Relaxed surfaces of CsNdCdTe3 (Cmcm)

Miller indices refer to the conventional cell with roughly a = 4.5 Å, b = 16.8 Å, c = 12.1 Å. A slab's termination, or an adsorbate's site, needn't be the most stable one. Unless it was free, the lattice is the bulk crystal's, which may come from another functional.

A (010) slab (8 Cd, 8 Cs, 8 Nd and 24 Te atoms), relaxed in r2SCAN+rVV10:
48
Lattice="9.1685 0 0 0 12.0119 0 0 0 33.1751" pbc="T T F"
Cs 6.836 9.009 8.493
Cs 0.034 3.003 8.657
Te 0 6.585 10.267
Te 4.579 6.592 10.295
Te 0 11.433 10.267
Te 4.579 11.425 10.295
Te 6.813 3.003 11.345
Te 2.364 3.003 11.364
Cd 0.06 9.009 11.687
Cd 4.52 9.009 11.688
Nd 2.306 0.006 12.43
Nd 6.862 0.009 12.439
Nd 2.306 6 12.43
Nd 6.862 5.997 12.439
Cd 9.166 3.003 13.045
Cd 4.596 3.003 13.176
Te 6.89 9.009 13.43
Te 2.279 9.009 13.5
Te 0.003 0.629 14.552
Te 4.581 0.601 14.599
Te 0.003 5.377 14.552
Te 4.581 5.405 14.599
Cs 4.611 9.009 16.51
Cs 9.141 9.009 16.513
Cs 2.265 3.003 16.665
Cs 6.904 3.003 16.662
Te 2.296 6.607 18.576
Te 6.873 6.635 18.624
Te 2.296 11.411 18.576
Te 6.873 11.383 18.624
Te 4.597 3.003 19.675
Te 9.155 3.003 19.746
Cd 2.28 9.009 19.999
Cd 6.879 9.009 20.13
Nd 0.015 6.015 20.737
Nd 4.571 6.012 20.745
Nd 0.015 12.002 20.737
Nd 4.571 12.006 20.745
Cd 2.356 3.003 21.488
Cd 6.817 3.003 21.488
Te 0.063 9.009 21.83
Te 4.512 9.009 21.811
Te 2.298 0.586 22.88
Te 6.876 0.579 22.908
Te 2.298 5.419 22.88
Te 6.876 5.427 22.908
Cs 6.842 9.009 24.519
Cs 0.04 3.003 24.682

A (130) slab (6 Cd, 6 Cs, 6 Nd and 18 Te atoms), relaxed in r2SCAN+rVV10 with the first 12 atoms held:
36
Lattice="10.8199 0 0 0 12.0119 0 0 0 26.1503" pbc="T T F"
Cd 4.051 9.009 11.729
Cs 8.252 9.009 12.218
Te 1.239 9.009 12.384
Te 5.187 6.624 12.664
Te 5.187 11.394 12.664
Nd 2.08 0 13.075
Nd 2.08 6.006 13.075
Te 9.792 0.618 13.486
Te 9.792 5.388 13.486
Te 2.92 3.003 13.767
Cs 6.727 3.003 13.932
Cd 0.108 3.003 14.421
Cd 6.923 9.009 8.602
Cs 0.261 9.009 8.662
Te 4.098 9.009 8.818
Te 8.006 6.559 8.911
Te 8.006 11.459 8.911
Nd 5.052 6.008 9.708
Nd 5.052 12.01 9.708
Te 1.92 0.583 9.948
Te 1.92 5.423 9.948
Te 5.768 3.003 9.996
Cs 9.63 3.003 10.032
Cd 3.043 3.003 10.822
Cd 1.116 9.009 15.328
Cs 5.349 9.009 16.118
Te 2.239 6.589 16.202
Te 9.211 9.009 16.154
Te 2.239 11.429 16.202
Nd 9.927 0.002 16.442
Nd 9.927 6.004 16.442
Te 6.973 0.553 17.239
Te 6.973 5.453 17.239
Te 0.061 3.003 17.332
Cs 3.898 3.003 17.488
Cd 8.056 3.003 17.549

A (041) slab (6 Cd, 6 Cs, 6 Nd and 18 Te atoms), relaxed in r2SCAN+rVV10 with the first 20 atoms held:
36
Lattice="4.5842 0 0 2.2921 25.4348 0 0 0 31.4655" pbc="T T F"
Te 2.292 6.773 13.007
Te 2.292 22.056 13.121
Te 4.584 3.008 13.204
Nd 2.292 25.249 13.163
Te 4.584 18.291 13.319
Cs 4.584 9.71 14.191
Cd 4.584 22.632 14.779
Te 4.584 13.786 14.886
Nd 2.292 19.577 15.135
Te 4.584 25.368 15.385
Cd 4.584 16.521 15.492
Cs 2.292 4.008 16.08
Te 4.584 20.863 16.952
Te 2.292 10.71 17.066
Nd 2.292 13.904 17.108
Te 2.292 17.098 17.15
Te 4.584 6.945 17.264
Cs 2.292 23.799 18.136
Cd 4.584 11.287 18.724
Te 4.584 2.44 18.831
Cs 4.584 1.547 8.472
Te 2.292 4.41 9.406
Te 4.584 25.257 10.872
Cd 2.292 2.529 11.532
Nd 4.584 5.476 11.456
Cs 2.292 15.53 12.434
Nd 2.292 8.096 19.112
Te 4.584 14.032 19.306
Cd 4.584 5.156 19.521
Te 4.584 9.534 20.878
Nd 2.292 2.521 21.099
Te 4.584 24.557 21.097
Te 2.292 5.758 21.156
Cs 2.292 12.334 21.834
Cd 4.584 0.097 22.275
Te 4.584 2.627 23.264
